Relaxed point defects in CdBeS2 (I-42d)

Each is one defect in a periodic cell, named by the atoms that it adds and removes. Nearby atoms may have rearranged, and its site needn't be the most stable one. Unless it was free, the lattice is the bulk crystal's, which may come from another functional.

Li in place of one Be atom (Be11Cd12LiS24, charge +1), relaxed in r2SCAN+rVV10:
48
Lattice="2.7286 -8.1858 -5.0596 2.7286 8.1858 -5.0596 8.1858 -2.7286 5.0596" pbc="T T T"
Cd 5.465 -2.804 -7.601
S 6.992 -1.197 -6.509
S 4.037 -4.452 -6.32
S 3.812 0.721 -6.073
Li 5.966 0.241 -5.223
Be 5.39 -5.484 -5.074
Cd 8.234 -2.666 -4.974
Be 10.939 -0.03 -5.04
Cd 2.706 2.777 -4.964
Cd 8.275 2.68 -4.921
S 4.022 -0.737 -4.548
S 6.369 -4.024 -3.863
S 4.474 -6.91 -3.802
S 4.504 4.072 -3.816
S 11.92 -4.12 -3.733
S 9.959 -1.339 -3.703
S 6.615 1.487 -3.541
Cd 8.036 -5.568 -2.674
Cd 2.889 -5.385 -2.699
Be 5.566 -8.307 -2.567
Be 10.764 -2.864 -2.52
Cd 2.667 0.113 -2.521
Cd 8.199 5.437 -2.483
Cd 8.284 0.036 -2.439
Be 5.521 2.823 -2.441
Be 5.701 -3.084 -2.224
S 9.303 -3.812 -1.394
S 1.469 -1.699 -1.275
S 6.81 -1.698 -1.287
S 4.071 1.778 -1.269
S 9.563 -9.224 -1.216
S 6.821 -7.217 -1.233
S 4.128 -3.806 -1.215
S 9.62 1.777 -1.189
S 6.837 3.804 -1.145
Cd 10.722 -5.481 -0.181
Cd 5.459 0.052 -0.085
Be 2.772 -2.719 0.035
Be 8.147 -2.727 0.003
Be 8.194 2.743 0.04
Cd 10.901 5.38 0.014
S 3.873 -1.38 1.196
S 9.123 -1.329 1.247
S 7.153 1.353 1.249
S 9.219 -6.855 1.333
S 7.229 -4.078 1.32
Be 8.125 -0.012 2.534
Be 8.24 -5.429 2.587

Li in place of one Be atom (Be23Cd24LiS48, charge -1), relaxed in r2SCAN+rVV10:
96
Lattice="8.1858 8.1858 5.0596 8.1858 -8.1858 -5.0596 -5.4572 5.4572 -10.1192" pbc="T T T"
Cd 2.723 -0.024 -12.659
S 4.194 -3.811 -11.502
S -1.377 1.708 -11.408
S 4.086 1.702 -11.395
Li 2.727 -2.726 -10.117
Cd 5.446 -0.011 -10.103
Be 2.718 2.697 -10.117
Be 8.183 2.727 -10.121
Cd 5.424 5.383 -10.117
Cd 10.905 5.461 -10.095
S 7.175 1.368 -8.856
S -1.66 4.088 -8.93
S 9.172 4.099 -8.868
S -3.723 6.814 -8.87
S 7.111 6.808 -8.916
S 7.154 -4.09 -8.837
S 1.704 1.357 -8.837
S 3.72 4.052 -8.832
S 1.705 6.81 -8.833
S 3.803 -1.256 -8.73
Cd 5.439 -2.72 -7.568
Be 8.181 0.01 -7.58
Cd -0.018 2.718 -7.592
Cd 5.462 2.708 -7.569
Cd 10.912 2.744 -7.611
Be -2.687 5.404 -7.644
Be 2.717 5.436 -7.577
Be 8.138 5.502 -7.627
Cd -0.021 8.18 -7.584
Cd 5.451 8.175 -7.602
Be 2.767 0.045 -7.533
S 9.438 6.539 -6.432
S 6.814 -6.471 -6.316
S 1.363 -0.996 -6.302
S 6.83 -0.994 -6.297
S 9.551 1.026 -6.337
S 1.344 4.438 -6.309
S 6.81 4.446 -6.331
S -1.372 6.462 -6.331
S 4.086 6.46 -6.325
S 1.356 9.895 -6.33
S 4.085 1.066 -6.241
Cd 8.18 -2.733 -5.058
Be 10.906 0.016 -5.059
Cd 13.623 2.73 -5.067
Be -0.025 5.454 -5.053
Be 5.465 5.462 -5.055
Cd 2.719 8.179 -5.062
Cd 8.178 8.185 -5.069
Be 5.461 10.907 -5.084
Be 5.456 0.009 -5.034
Cd 8.176 2.733 -5.049
Cd 2.707 2.766 -5.004
S 6.456 -4.094 -3.822
S 4.431 -1.37 -3.795
S 9.901 -1.366 -3.802
S 0.992 1.367 -3.777
S 6.462 1.365 -3.774
S 11.912 1.36 -3.777
S 4.45 4.116 -3.769
S 1 6.824 -3.792
S 6.476 6.817 -3.777
S 4.45 9.535 -3.823
S 9.823 3.989 -3.686
Be 5.451 -2.743 -2.546
Be 10.899 -2.742 -2.535
Cd 2.716 -0.009 -2.534
Cd 8.183 -0.003 -2.545
Cd 13.629 0.005 -2.522
Be -0.018 2.735 -2.522
Be 5.459 2.737 -2.517
Be 10.847 2.683 -2.484
Cd 2.719 5.473 -2.523
Cd 8.197 5.453 -2.513
Be 5.459 8.187 -2.534
S 6.834 -1.741 -1.29
S 12.274 -1.742 -1.279
S 4.087 1.713 -1.28
S 1.364 3.743 -1.268
S 12.257 3.724 -1.268
S 4.086 7.185 -1.262
S 6.816 9.192 -1.255
S 9.52 1.66 -1.205
S 6.802 3.737 -1.228
Cd 5.498 0.006 -0.052
Be 2.727 2.718 -0.009
Be 8.168 2.717 0.024
Be 13.615 2.727 -0.011
Cd 5.445 5.468 0.004
Cd 10.907 5.45 -0.022
Be 8.178 8.186 0.008
S 3.73 4.09 1.257
S 9.19 4.095 1.268
S 7.161 6.826 1.278
Be 8.178 5.456 2.531
S 9.533 6.473 3.798
